Relaxed structures from a DFT study of the aqueous equilibrium [Ce(H2O)8]³⁺ + C4H4O6²⁻ ⇌ [Ce(C4H4O6)(H2O)6]⁺ + 2 H2O; ligand, in any protonation state: L-tartrate

They can include metastable forms and fragments. Learned potentials proposed many of the starting structures.

A dissolved species (4 C, 1 Ce, 14 H and 11 O atoms, charge +1, doublet), relaxed in B3LYP-D4 in a continuum of water:
30
pbc="F F F"
Ce -0.568 -0.26 0.74
O 0.665 -2.132 -0.268
C 1.505 -1.939 -1.213
O 1.948 -2.808 -1.98
C 1.943 -0.471 -1.418
O 1.829 0.254 -0.187
C 0.983 0.224 -2.393
O -0.345 0.13 -1.86
C 1.395 1.705 -2.586
O 0.679 2.601 -2.058
O 2.436 1.893 -3.255
H 2.97 -0.432 -1.804
H 1.032 -0.278 -3.369
O 1.007 0.031 2.721
O -1.319 -2.275 2.148
O -0.745 2.176 0.128
O -2.126 0.692 2.589
O -2.823 -0.746 -0.357
H -0.22 2.35 -0.712
H 1.627 0.778 2.688
H -1.553 -2.125 3.078
H -3.194 -0.049 -0.922
H -2.94 1.112 2.265
H -0.737 -3.052 2.147
H 2.51 -0.044 0.438
H -0.855 -0.53 -2.354
H -1.725 1.342 3.187
H -3.551 -1.031 0.218
H -0.443 2.824 0.782
H 0.613 0.06 3.608

A dissolved species (4 C, 1 Ce, 14 H and 11 O atoms, charge +1, doublet), relaxed in B3LYP-D4 in a continuum of water:
30
pbc="F F F"
Ce -0.479 -0.216 0.793
O 0.701 -2.073 -0.302
C 1.483 -1.869 -1.294
O 1.884 -2.73 -2.092
C 1.901 -0.397 -1.514
O 1.858 0.319 -0.275
C 0.885 0.303 -2.428
O -0.413 0.197 -1.828
C 1.282 1.788 -2.623
O 0.592 2.676 -2.047
O 2.286 1.989 -3.342
H 2.904 -0.352 -1.96
H 0.885 -0.186 -3.411
O 1.253 -0.024 2.669
O -1.118 -2.199 2.314
O -0.687 2.225 0.221
O -1.876 0.812 2.712
O -2.772 -0.767 -0.153
H -0.217 2.408 -0.65
H 0.927 -0.159 3.573
H -0.882 -3.069 1.952
H -3.099 -0.195 -0.867
H -2.728 1.208 2.467
H -2.055 -2.27 2.56
H 2.571 0.014 0.309
H -0.936 -0.476 -2.29
H -2.069 0.243 3.474
H -3.513 -0.861 0.466
H -0.338 2.862 0.863
H 1.771 0.797 2.7

A dissolved species (4 C, 1 Ce, 14 H and 11 O atoms, charge +1, doublet), relaxed in B3LYP-D4 in a continuum of water:
30
pbc="F F F"
Ce -0.522 -0.974 0.725
O 1.193 -1.012 -0.868
C 1.722 -0.394 -1.862
O 2.731 -0.782 -2.464
C 1 0.901 -2.301
O 1.667 1.557 -3.355
C 0.774 1.889 -1.131
O -0.247 1.393 -0.275
C 2.1 2.218 -0.409
O 3.043 2.562 -1.168
O 2.157 2.146 0.848
H 0.006 0.598 -2.668
H 0.426 2.829 -1.59
O -0.599 -2.417 2.861
O -2.343 -0.744 -1.058
O -0.791 -3.408 -0.043
O -2.235 0.497 1.93
O 1.077 0.19 2.238
H -1.563 -3.901 0.281
H -1.278 -3.108 2.925
H -2.146 0.621 2.889
H -2.598 0.165 -1.283
H 0.765 0.518 3.095
H 2.437 2.003 -2.945
H -3.174 -1.237 -0.976
H -0.622 -1.953 3.713
H 1.453 0.98 1.745
H -0.484 2.072 0.377
H -3.182 0.352 1.772
H -0.769 -3.563 -1.001

A dissolved species (4 C, 1 Ce, 12 H and 10 O atoms, charge +1, doublet), relaxed in B3LYP-D4 in a continuum of water:
27
pbc="F F F"
Ce 1.055 0.369 -0.024
O 0.242 -1.364 1.467
C -0.921 -1.898 1.401
O -1.411 -2.659 2.247
C -1.764 -1.501 0.177
O -0.849 -1.145 -0.859
C -2.737 -0.329 0.484
O -3.848 -0.809 1.204
C -2.094 0.865 1.221
O -0.999 1.327 0.751
O -2.694 1.314 2.211
H -2.377 -2.359 -0.136
H -3.061 0.06 -0.501
O 2.252 -1.089 -1.735
O 3.155 -0.167 1.355
O 2.48 2.521 0.06
O 0.298 1.449 -2.22
H -1.328 -0.873 -1.659
H -3.964 -0.189 1.951
H 1.737 -1.367 -2.51
H 3.101 -0.774 -2.087
H 4.017 0.14 1.031
H 3.284 -1.099 1.593
H 2.351 3.183 -0.638
H 3.441 2.441 0.17
H 0.982 1.786 -2.821
H -0.349 2.168 -2.135

A dissolved species (4 C, 1 Ce, 10 H and 9 O atoms, charge +1, doublet), relaxed in B3LYP-D4 in a continuum of water:
24
pbc="F F F"
Ce 1.318 0.83 0.025
O -0.742 1.539 1.017
C -1.8 0.82 1.125
O -2.917 1.235 1.456
C -1.628 -0.664 0.76
O -0.252 -0.981 0.962
C -2.052 -0.972 -0.702
O -3.455 -1.025 -0.792
C -1.479 0.001 -1.754
O -0.231 0.275 -1.684
O -2.258 0.434 -2.615
H -2.261 -1.275 1.421
H -1.616 -1.962 -0.938
O 2.392 0.305 2.266
O 2.488 -1.345 -0.569
O 2.725 2.773 -0.816
H 2.03 -0.427 2.791
H -3.689 -0.511 -1.59
H 2.047 -1.906 -1.228
H 2.439 3.674 -0.592
H 3.358 0.22 2.324
H -0.074 -1.905 0.721
H 2.702 -1.937 0.171
H 2.954 2.801 -1.76

A dissolved species (4 C, 1 Ce, 14 H and 11 O atoms, charge +1, doublet), relaxed in B3LYP-D4 in a continuum of water:
30
pbc="F F F"
Ce -0.407 -0.992 0.733
O 1.29 -1.006 -0.868
C 1.793 -0.373 -1.867
O 2.809 -0.732 -2.474
C 1.028 0.898 -2.306
O 1.666 1.565 -3.37
C 0.78 1.889 -1.143
O -0.224 1.378 -0.275
C 2.099 2.258 -0.429
O 2.163 2.193 0.828
O 3.03 2.621 -1.194
H 0.041 0.561 -2.664
H 0.405 2.814 -1.61
O -0.322 -2.373 2.909
O -2.099 -0.769 -1.19
O -1.104 -3.381 0.113
O -2.423 0.197 1.791
O 1.015 0.339 2.319
H -1.463 -3.957 0.807
H -1.091 -2.923 3.127
H -2.66 -0.028 2.705
H -2.182 0.147 -1.502
H 0.572 0.748 3.079
H 2.427 2.037 -2.971
H -3.006 -1.083 -1.052
H -0.109 -1.889 3.723
H 1.408 1.091 1.782
H -0.489 2.065 0.356
H -3.258 0.199 1.297
H -1.69 -3.495 -0.652

A dissolved species (4 C, 1 Ce, 20 H and 14 O atoms, charge +1, doublet), relaxed in B3LYP-D4 in a continuum of water:
39
pbc="F F F"
Ce -0.967 -0.812 0.091
O 0.432 2.942 0.441
C 0.911 2.782 -0.71
O 0.26 2.819 -1.792
C 2.433 2.562 -0.836
O 2.8 2.489 -2.203
C 2.974 1.304 -0.135
O 2.792 1.406 1.284
C 2.308 -0.014 -0.581
O 1.084 0.038 -0.915
O 2.973 -1.071 -0.49
H 2.924 3.429 -0.36
H 4.049 1.247 -0.361
O 0.596 -0.14 2.106
O -1.539 0.793 -1.91
O 0.866 -2.671 0.259
O -2.103 -1.135 2.449
O -1.736 1.495 0.965
O -3.571 -0.738 -0.32
O -2.091 -3.193 0.297
O -1.003 -1.937 -2.254
H 1.953 2.558 -2.69
H 3.55 0.992 1.724
H 1.341 0.461 1.872
H 1.02 -0.928 2.478
H -2.442 1.141 -1.865
H -0.945 1.587 -1.896
H 1.011 -3.035 1.146
H 1.72 -2.244 -0.003
H -1.49 -1.075 3.198
H -2.65 -1.916 2.624
H -1.835 1.485 1.929
H -0.984 2.127 0.779
H -4.005 0.042 0.06
H -4.006 -1.5 0.094
H -1.917 -3.63 1.146
H -1.794 -3.828 -0.373
H -1.264 -1.195 -2.827
H -1.657 -2.634 -2.421

A dissolved species (4 C, 1 Ce, 16 H and 12 O atoms, charge +1, doublet), relaxed in B3LYP-D4 in a continuum of water:
33
pbc="F F F"
Ce -0.739 -0.198 1.053
O 0.22 -1.375 -0.86
C 1.442 -1.354 -1.232
O 2.38 -1.891 -0.61
C 1.739 -0.536 -2.494
O 2.84 -1.102 -3.178
C 2.056 0.948 -2.136
O 2.288 1.674 -3.327
C 0.927 1.568 -1.306
O 0.898 1.277 -0.068
O 0.078 2.27 -1.899
H 0.838 -0.544 -3.131
H 2.984 0.961 -1.545
O -0.004 1.221 3.072
O -1.293 -2.247 2.545
O -2.662 -1.516 -0.11
O 1.477 -1.232 1.935
O -2.035 1.598 -0.284
O -2.924 0.359 2.349
H 3.026 -0.546 -3.952
H 1.431 2.039 -3.612
H 0.936 1.459 3.099
H -0.485 2.051 3.223
H -0.739 -2.375 3.331
H -2.208 -2.347 2.852
H -2.61 -1.515 -1.079
H -3.554 -1.194 0.098
H 1.934 -1.583 1.132
H 2.093 -0.596 2.329
H -1.403 1.973 -0.947
H -2.794 1.268 -0.79
H -2.89 0.22 3.309
H -3.249 1.266 2.233

A dissolved species (4 C, 1 Ce, 14 H and 11 O atoms, charge +1, doublet), relaxed in B3LYP-D4 in a continuum of water:
30
pbc="F F F"
Ce 0.055 0.919 0.257
O 1.466 -0.372 -1.286
C 1.21 -1.555 -1.696
O 1.986 -2.278 -2.344
C -0.175 -2.117 -1.308
O -1.091 -1.054 -1.044
C -0.121 -3.005 -0.042
O 0.422 -4.265 -0.36
C 0.641 -2.374 1.143
O 0.353 -1.17 1.451
O 1.467 -3.09 1.735
H -0.553 -2.743 -2.128
H -1.171 -3.111 0.29
O -0.538 3.457 0.483
O -0.614 1.828 -2.067
O -2.461 0.979 0.816
O 2.37 1.997 0.392
O 0.256 1.55 2.769
H -1.419 -0.695 -1.884
H 1.085 -4.448 0.334
H -0.337 3.839 1.353
H -1.46 3.702 0.306
H -0.562 2.79 -2.182
H -0.1 1.451 -2.799
H -2.997 0.288 0.394
H -2.936 1.811 0.657
H 2.935 1.923 -0.394
H 2.44 2.921 0.68
H 0.335 0.764 3.333
H -0.485 2.056 3.138

A dissolved species (4 C, 1 Ce, 18 H and 13 O atoms, charge +1, doublet), relaxed in B3LYP-D4 in a continuum of water:
36
pbc="F F F"
Ce -0.036 0.79 -0.641
O 1.234 -1.32 -0.405
C 1.427 -1.858 0.733
O 2.386 -1.581 1.489
C 0.354 -2.827 1.254
O -0.585 -3.19 0.27
C -0.325 -2.25 2.534
O 0.323 -2.727 3.698
C -0.416 -0.711 2.577
O -0.775 -0.122 1.507
O -0.157 -0.151 3.659
H 0.858 -3.751 1.574
H -1.368 -2.618 2.504
O -1.85 -1.062 -1.138
O -2.423 1.67 0.048
O 0.347 -0.434 -2.954
O 2.051 1.866 -1.82
O 0.106 3.315 -0.022
O 1.927 1.181 1.093
O -1.092 2.081 -2.661
H -0.953 -2.392 -0.163
H 0.389 -1.955 4.293
H -1.966 -1.285 -2.075
H -2.739 -0.869 -0.8
H -2.615 2.61 -0.091
H -2.506 1.528 1.005
H 0.931 0.062 -3.549
H 0.843 -1.238 -2.729
H 1.841 2.257 -2.683
H 2.758 1.226 -2.001
H 0.931 3.728 -0.322
H -0.602 3.88 -0.368
H 2.649 1.687 0.689
H 2.311 0.299 1.301
H -1.415 1.513 -3.378
H -1.845 2.647 -2.428

A dissolved species (4 C, 1 Ce, 18 H and 13 O atoms, charge +1, doublet), relaxed in B3LYP-D4 in a continuum of water:
36
pbc="F F F"
Ce 0.272 -1.425 0.344
O 1.114 0.812 0.648
C 0.569 1.929 0.93
O -0.269 2.096 1.843
C 0.958 3.113 0.03
O 0.778 4.36 0.667
C 0.15 3.093 -1.299
O 0.469 1.975 -2.108
C -1.368 3.146 -1.022
O -1.79 4.115 -0.346
O -2.062 2.202 -1.497
H 2.024 3.011 -0.223
H 0.421 4.024 -1.828
O -1.314 -3.225 1.336
O 2.131 -3.191 -0.074
O -0.576 -3.02 -1.553
O 1.608 -1.886 2.511
O -1.802 -0.385 -0.711
O -1.009 -0.431 2.373
O 1.414 -0.597 -1.781
H -0.178 4.572 0.609
H -0.397 1.614 -2.388
H -1.25 -4.111 0.944
H -1.284 -3.363 2.296
H 2.108 -3.654 -0.926
H 2.285 -3.881 0.59
H 0.1 -3.309 -2.185
H -1.246 -2.564 -2.089
H 1.118 -1.625 3.307
H 1.952 -2.774 2.697
H -1.859 0.569 -0.977
H -2.628 -0.575 -0.241
H -1.973 -0.52 2.313
H -0.819 0.545 2.298
H 1.199 0.362 -1.865
H 1.154 -1.004 -2.622

A dissolved species (4 C, 1 Ce, 16 H and 12 O atoms, charge +1, doublet), relaxed in B3LYP-D4 in a continuum of water:
33
pbc="F F F"
Ce 0.862 0.974 -0.433
O -1.23 -0.316 -1.109
C -1.847 0.033 -0.057
O -1.498 1.06 0.59
C -2.952 -0.884 0.481
O -3.465 -0.427 1.712
C -2.451 -2.356 0.599
O -2.498 -3.034 -0.636
C -1.033 -2.386 1.196
O -0.851 -1.715 2.249
O -0.155 -3.027 0.561
H -3.78 -0.88 -0.244
H -3.135 -2.842 1.317
O 1.127 0.094 1.961
O 0.115 3.055 -1.784
O 1.022 3.015 1.135
O 3.345 1.575 -0.606
O 1.64 -1.443 -0.724
O 1.458 0.685 -2.929
H -2.748 -0.5 2.367
H -1.583 -3.332 -0.806
H 0.46 -0.624 2.136
H 1.992 -0.304 2.141
H 0.774 3.459 -2.371
H -0.224 3.784 -1.241
H 1.657 3.71 0.898
H 1.243 2.764 2.047
H 3.872 1.621 0.208
H 3.888 1.08 -1.241
H 2.542 -1.619 -0.415
H 1.056 -2.07 -0.225
H 0.853 1.089 -3.571
H 1.548 -0.241 -3.206

A dissolved species (4 C, 1 Ce, 14 H and 11 O atoms, charge +1, doublet), relaxed in B3LYP-D4 in a continuum of water:
30
pbc="F F F"
Ce 1.303 0.541 0.557
O -0.353 -1.203 0.842
C -0.806 -1.962 -0.083
O -0.139 -2.841 -0.662
C -2.247 -1.681 -0.518
O -2.834 -2.868 -1.013
C -2.302 -0.574 -1.617
O -3.652 -0.301 -1.932
C -1.555 0.688 -1.175
O -0.284 0.666 -1.285
O -2.213 1.631 -0.688
H -2.801 -1.308 0.359
H -1.821 -0.975 -2.521
O 1.166 0.66 3.113
O 2.508 2.104 -1.042
O 2.302 -1.546 -0.551
O -0.284 2.489 1.097
O 3.726 0.743 1.488
H -3.74 -2.658 -1.292
H -3.963 0.384 -1.314
H 0.292 0.486 3.496
H 1.783 0.1 3.612
H 1.969 2.492 -1.751
H 3.023 2.84 -0.673
H 1.543 -2.172 -0.664
H 2.686 -1.426 -1.434
H -1.071 2.365 0.51
H -0.627 2.53 2.003
H 3.95 0.229 2.28
H 4.442 0.567 0.857

A dissolved species (4 C, 1 Ce, 12 H and 10 O atoms, charge +1, doublet), relaxed in B3LYP-D4 in a continuum of water:
27
pbc="F F F"
Ce -0.833 0.802 -0.232
O -0.358 0.026 2.006
C 0.683 -0.636 2.354
O 0.853 -1.18 3.454
C 1.766 -0.785 1.272
O 1.629 0.329 0.39
C 1.644 -2.123 0.492
O 2.159 -3.176 1.273
C 0.217 -2.46 0.006
O -0.189 -3.617 0.198
O -0.438 -1.537 -0.583
H 2.758 -0.773 1.747
H 2.254 -1.994 -0.423
O -2.933 0.292 -1.628
O 0.226 3.117 -0.169
O 0.33 0.864 -2.502
O -2.779 2.039 0.91
H -3.348 2.621 0.381
H 0.084 1.556 -3.137
H -0.204 3.847 -0.642
H -2.837 -0.38 -2.322
H 1.502 -3.897 1.207
H 2.276 0.274 -0.333
H 0.346 0.037 -3.009
H -3.397 1.033 -2.049
H 1.171 3.188 -0.38
H -2.583 2.534 1.721

A dissolved species (4 C, 1 Ce, 18 H and 13 O atoms, charge +1, doublet), relaxed in B3LYP-D4 in a continuum of water:
36
pbc="F F F"
Ce -0.004 0.838 -0.621
O -1.006 0.077 1.467
C -0.951 -0.755 2.432
O -1.791 -0.829 3.348
C 0.218 -1.769 2.432
O 1.454 -1.182 2.049
C -0.105 -2.979 1.509
O -1.161 -3.749 2.034
C -0.433 -2.485 0.092
O -1.529 -2.822 -0.406
O 0.417 -1.71 -0.451
H 0.334 -2.154 3.454
H 0.817 -3.585 1.454
O 2.513 0.175 -0.968
O 1.469 1.555 1.455
O -1.22 2.874 0.481
O -1.246 2.314 -2.413
O 1.422 2.916 -1.35
O -2.242 -0.322 -1.323
O 0.279 -0.117 -3.069
H 1.527 -1.269 1.076
H -1.858 -3.752 1.35
H 2.601 -0.689 -1.401
H 2.988 0.797 -1.54
H 1.554 0.675 1.885
H 2.374 1.81 1.22
H -0.842 3.742 0.268
H -1.206 2.82 1.449
H -1.938 2.881 -2.039
H -1.696 1.775 -3.083
H 1.983 3.302 -0.659
H 0.887 3.651 -1.688
H -2.999 -0.004 -0.808
H -2.147 -1.275 -1.088
H 1.003 0.294 -3.568
H 0.533 -1.05 -2.983

A dissolved species (4 C, 1 Ce, 16 H and 12 O atoms, charge +1, doublet), relaxed in B3LYP-D4 in a continuum of water:
33
pbc="F F F"
Ce -0.074 0.754 -0.367
O -1.166 -1.386 -0.957
C -1.287 -2.394 -0.184
O -1.664 -3.528 -0.528
C -0.883 -2.166 1.283
O -1.016 -0.772 1.538
C 0.565 -2.643 1.578
O 0.598 -4.046 1.696
C 1.605 -2.162 0.544
O 2.378 -3.019 0.076
O 1.616 -0.923 0.256
H -1.556 -2.74 1.937
H 0.847 -2.176 2.541
O 0.338 1.877 1.952
O 2.368 1.767 -0.188
O -1.583 1.316 -2.449
O 1.108 0.183 -2.61
O -0.148 3.353 -0.834
O -2.369 1.645 0.545
H 2.048 -0.04 -2.519
H 2.677 2.178 -1.011
H -0.399 2.422 2.27
H -0.221 3.592 -1.772
H -3.068 0.974 0.594
H -2.403 1.767 -2.194
H 1.336 -4.338 1.124
H -0.73 -0.561 2.442
H 1.109 2.466 1.938
H 2.932 0.985 -0.07
H 1.07 0.857 -3.307
H -2.768 2.395 0.076
H -1.874 0.508 -2.901
H 0.612 3.857 -0.502

A dissolved species (4 C, 1 Ce, 14 H and 11 O atoms, charge +1, doublet), relaxed in B3LYP-D4 in a continuum of water:
30
pbc="F F F"
Ce -0.218 0.745 0.647
O -2.297 0 -0.387
C -2.335 -1.019 -1.161
O -3.255 -1.304 -1.94
C -1.078 -1.913 -1.13
O -0.529 -1.786 0.186
C -0.069 -1.402 -2.167
O 0.176 -0.024 -1.875
C 1.25 -2.215 -2.143
O 1.177 -3.419 -2.461
O 2.293 -1.581 -1.806
H -1.349 -2.955 -1.347
H -0.512 -1.504 -3.172
O 2.198 -0.034 0.438
O 0.496 2.763 -0.779
O 1.141 2.117 2.379
O -0.696 -0.39 2.88
O -1.822 2.547 1.561
H -0.134 -0.166 3.639
H 1.106 3.39 -0.357
H 2.295 -0.634 -0.348
H 0.738 2.924 2.736
H -2.744 2.445 1.275
H 2.035 2.377 2.103
H -0.767 -1.358 2.88
H 1.12 0.139 -2.06
H 0.185 -2.429 0.333
H 2.572 -0.513 1.193
H -1.863 2.635 2.527
H 0.886 2.564 -1.645

A dissolved species (4 C, 1 Ce, 16 H and 12 O atoms, charge +1, doublet), relaxed in B3LYP-D4 in a continuum of water:
33
pbc="F F F"
Ce 0.448 -0.771 -0.622
O -0.233 -0.345 1.698
C -1.34 0.166 2.063
O -2.447 -0.415 2.011
C -1.326 1.63 2.515
O -2.62 2.032 2.912
C -0.774 2.582 1.399
O 0.632 2.668 1.43
C -1.328 2.196 0.011
O -0.607 1.419 -0.705
O -2.448 2.624 -0.318
H -0.626 1.727 3.362
H -1.163 3.578 1.654
O 2.468 -1.311 -2.188
O -2.02 -1.55 -0.458
O 2.157 -2.041 0.849
O 0.291 -3.277 -1.26
O 2.34 0.939 -0.098
O -0.509 -0.696 -3.036
H -3.211 1.285 2.696
H 1.042 1.935 0.93
H 2.265 -1.798 -3.002
H 3.004 -0.553 -2.47
H -2.608 -1.14 -1.11
H -2.355 -1.26 0.424
H 2.223 -1.735 1.767
H 3.071 -2.077 0.523
H -0.436 -3.527 -1.852
H 1.086 -3.683 -1.641
H 2.654 1.51 -0.818
H 3.138 0.584 0.325
H 0.146 -0.857 -3.734
H -0.914 0.158 -3.259

A dissolved species with 12 outer waters (4 C, 1 Ce, 40 H and 24 O atoms, charge +1, doublet), relaxed in B3LYP-D4 in a continuum of water:
69
pbc="F F F"
Ce 0.018 -0.669 -0.669
O 1.201 -1.537 -2.576
C 2.368 -1.436 -3.073
O 3.305 -2.23 -2.853
C 2.61 -0.237 -4.003
O 3.631 -0.563 -4.925
C 3.036 1.043 -3.216
O 3.552 1.983 -4.141
C 1.869 1.655 -2.432
O 1.501 1.067 -1.372
O 1.354 2.697 -2.893
H 1.666 -0.021 -4.533
H 3.839 0.774 -2.513
O 0.509 0.716 1.513
O -1.453 -1.547 1.312
O -1.795 -1.97 -1.952
O 1.666 -2.093 0.545
O -1.824 1.115 -0.823
O -2.826 0.836 1.707
H 3.895 0.269 -5.353
H 2.838 2.629 -4.304
H 0.617 1.685 1.313
H -0.284 0.682 2.068
H -0.847 -1.789 2.05
H -1.974 -0.761 1.597
H -2.4 -2.444 -1.326
H -2.365 -1.316 -2.422
H 2.051 -2.887 0.082
H 1.358 -2.364 1.441
H -1.465 2.029 -0.96
H -2.29 1.11 0.049
H -3.77 0.797 1.919
H -2.458 1.592 2.224
O 0.554 -2.321 3.044
H 0.565 -3.073 3.655
H 1.128 -1.623 3.443
O -4.08 -1.993 3.343
H -3.176 -2.167 3.033
H -3.992 -1.215 3.916
O 2.826 -4.028 -0.891
H 2.215 -4.706 -1.216
H 2.988 -3.428 -1.668
O -0.636 3.506 -1.281
H 0.081 3.272 -1.933
H -1.099 4.277 -1.64
O -5.382 -1.601 0.922
H -4.975 -1.641 1.82
H -5.221 -0.696 0.616
O -1.581 2.974 2.969
H -2.178 3.721 3.139
H -1.233 2.736 3.844
O 3.733 -0.185 1.107
H 3.53 -0.162 2.061
H 3.059 -0.811 0.766
O 3.397 2.643 0.851
H 3.42 1.662 0.865
H 2.461 2.881 0.982
O -3.248 -3.195 0.014
H -4.077 -2.698 0.199
H -2.599 -2.762 0.612
O 0.581 3.386 1.174
H -0.14 3.437 1.837
H 0.138 3.529 0.303
O 2.179 -0.167 3.531
H 1.625 0.296 2.859
H 2.181 0.405 4.313
O -3.197 0.16 -3
H -2.825 0.628 -2.214
H -4.155 0.143 -2.858

A dissolved species with 12 outer waters (4 C, 1 Ce, 40 H and 24 O atoms, charge +1, doublet), relaxed in B3LYP-D4 in a continuum of water:
69
pbc="F F F"
Ce -0.44 0.082 0.042
O 0.512 -1.393 -1.777
C 1.679 -1.3 -2.283
O 2.73 -1.596 -1.67
C 1.766 -0.748 -3.706
O 2.844 -1.365 -4.382
C 1.961 0.797 -3.698
O 1.933 1.28 -5.025
C 0.898 1.466 -2.824
O 1.065 1.393 -1.561
O -0.087 1.982 -3.392
H 0.811 -0.963 -4.214
H 2.956 1.008 -3.282
O 0.471 1.89 1.65
O -0.805 -1.497 2.092
O -2.434 -1.406 -0.648
O 1.9 -0.828 0.843
O -1.807 1.763 -1.334
O -2.442 0.903 1.542
H 2.886 -0.994 -5.278
H 1.008 1.503 -5.231
H 1.453 1.837 1.747
H 0.1 1.649 2.531
H -0.181 -2.256 2.176
H -1.714 -1.846 2.147
H -2.292 -2.311 -1.037
H -2.957 -1.567 0.175
H 2.358 -1.126 0.021
H 2.456 -0.113 1.236
H -1.323 1.918 -2.186
H -2.708 1.424 -1.562
H -2.026 0.969 2.435
H -2.876 1.781 1.396
O -4.085 0.405 -1.92
H -4.855 0.55 -1.349
H -3.602 -0.354 -1.512
O -3.45 3.434 1.36
H -4.093 3.608 0.655
H -2.589 3.771 1.01
O -2.07 -3.925 -1.555
H -2.694 -4.524 -1.119
H -1.195 -4.091 -1.12
O 3.145 1.43 1.727
H 3.818 1.641 2.391
H 3.49 1.731 0.839
O 3.683 2.048 -0.795
H 2.765 1.824 -1.071
H 4.23 1.315 -1.166
O 0.456 -3.946 -0.58
H 0.71 -3.871 0.363
H 0.539 -3.029 -0.921
O -3.626 -1.522 1.8
H -3.464 -0.549 1.819
H -4.562 -1.659 2.006
O 5.042 -0.127 -1.86
H 5.664 -0.537 -1.24
H 4.257 -0.724 -1.868
O -1.475 0.959 6.418
H -2.378 0.673 6.626
H -0.912 0.436 7.011
O -0.845 0.762 3.752
H -1.063 0.779 4.714
H -0.731 -0.173 3.484
O -0.963 3.9 0.273
H -0.386 3.345 0.84
H -1.265 3.261 -0.407
O 1.278 -3.212 2.005
H 1.796 -3.576 2.738
H 1.734 -2.388 1.709

A dissolved species with 12 outer waters (4 C, 1 Ce, 42 H and 25 O atoms, charge +1, doublet), relaxed in B3LYP-D4 in a continuum of water:
72
pbc="F F F"
Ce -0.149 0.049 -0.048
O 0.432 -0.852 -2.308
C 1.568 -1.136 -2.793
O 2.296 -2.081 -2.403
C 2.067 -0.197 -3.893
O 3.115 -0.806 -4.62
C 2.554 1.162 -3.308
O 2.971 1.997 -4.374
C 1.452 1.826 -2.474
O 1.415 1.555 -1.233
O 0.628 2.553 -3.075
H 1.209 0.019 -4.554
H 3.432 0.974 -2.675
O 1.63 1.284 1.657
O -0.109 -0.689 2.493
O -2.743 -0.291 0.454
O 1.927 -1.52 0.312
O -1.557 1.487 -1.739
O -1.313 1.923 1.374
H 3.432 -0.162 -5.273
H 2.174 2.412 -4.748
H 1.37 2.214 1.851
H 1.304 0.757 2.41
H 0.158 -1.593 2.737
H -0.768 -0.362 3.14
H -3.035 -1.214 0.406
H -2.972 0.005 1.349
H 2.11 -1.914 -0.571
H 2.736 -0.989 0.527
H -0.897 1.957 -2.301
H -2.095 0.919 -2.357
H -0.635 2.571 1.676
H -1.963 2.464 0.867
O -0.993 -2.398 -0.264
H -0.379 -3.033 -0.727
H -1.248 -2.855 0.575
O -0.661 3.41 4.712
H -1.083 2.536 4.546
H -0.054 3.262 5.453
O 3.974 0.173 0.884
H 3.26 0.75 1.248
H 4.533 -0.054 1.643
O 0.57 3.751 2.257
H 0.168 3.773 3.158
H 0.116 4.434 1.708
O -2.722 3.482 -0.354
H -3.681 3.575 -0.447
H -2.434 2.794 -1.007
O 0.612 -4.145 -1.531
H 1.296 -3.517 -1.85
H 1.029 -4.653 -0.796
O 1.622 -5.486 0.68
H 1.483 -4.773 1.346
H 1.022 -6.199 0.947
O -1.444 -3.819 2.038
H -0.507 -3.705 2.306
H -1.957 -3.361 2.721
O 1.274 -3.242 2.306
H 1.949 -3.223 3.001
H 1.595 -2.634 1.589
O -1.837 0.995 3.863
H -1.844 1.355 2.94
H -2.764 0.836 4.094
O -2.969 -0.098 -3.375
H -3.886 0.196 -3.481
H -3.029 -0.984 -2.932
O -0.805 5.35 0.49
H -1.25 6.143 0.827
H -1.53 4.767 0.169
O -3.003 -2.525 -2.139
H -2.325 -2.486 -1.42
H -3.84 -2.714 -1.689

A dissolved species with 12 outer waters (4 C, 1 Ce, 42 H and 25 O atoms, charge +1, doublet), relaxed in B3LYP-D4 in a continuum of water:
72
pbc="F F F"
Ce 0.043 -0.557 0.149
O 0.818 -1.003 -2.187
C 2.008 -1.051 -2.643
O 2.828 -1.957 -2.382
C 2.421 0.125 -3.528
O 3.502 -0.252 -4.354
C 2.822 1.369 -2.679
O 3.175 2.424 -3.553
C 1.698 1.783 -1.724
O 1.627 1.182 -0.612
O 0.896 2.665 -2.118
H 1.543 0.405 -4.136
H 3.714 1.107 -2.092
O 1.276 0.604 2.147
O -0.347 -1.719 2.424
O -2.476 -1.559 -0.047
O 2.252 -1.959 0.42
O -1.364 1.115 -1.283
O -1.739 0.905 1.423
H 3.763 0.527 -4.872
H 2.357 2.909 -3.765
H 1.295 1.598 2.163
H 0.843 0.322 2.968
H -0.033 -2.646 2.463
H -1.246 -1.668 2.811
H -2.089 -2.427 -0.291
H -2.785 -1.672 0.866
H 2.581 -2.134 -0.487
H 2.956 -1.434 0.879
H -0.751 1.796 -1.629
H -1.866 0.767 -2.07
H -1.498 1.655 2.029
H -2.117 1.317 0.626
O -0.418 -3.199 -0.409
H 0.131 -3.571 -1.144
H -0.099 -3.674 0.385
O 3.853 -0.29 1.825
H 2.991 0.111 2.088
H 4.221 -0.665 2.64
O -2.373 4.256 1.003
H -2.135 3.789 1.833
H -2.966 3.647 0.538
O -1.253 2.894 3.186
H -0.295 3.077 3.074
H -1.359 2.324 3.986
O 0.223 4.361 -0.006
H 0.356 3.741 -0.758
H -0.731 4.304 0.232
O 1.288 3.287 2.208
H 0.975 3.716 1.362
H 2.079 3.769 2.492
O -2.798 0.104 -3.334
H -3.574 -0.183 -2.8
H -2.298 -0.73 -3.504
O 1.047 -3.998 1.83
H 1.526 -4.769 2.167
H 1.707 -3.413 1.392
O -2.758 -0.734 3.33
H -2.629 -0.118 2.569
H -3.691 -0.993 3.319
O -1.238 -2.166 -3.613
H -0.479 -1.82 -3.093
H -1.599 -2.885 -3.072
O -1.757 1.086 5.193
H -0.972 0.696 5.608
H -2.131 0.37 4.627
O 1.258 -4.252 -2.294
H 1.731 -5.004 -1.907
H 1.91 -3.514 -2.302
O -4.709 -0.843 -1.545
H -5.173 -0.14 -1.066
H -3.965 -1.108 -0.956
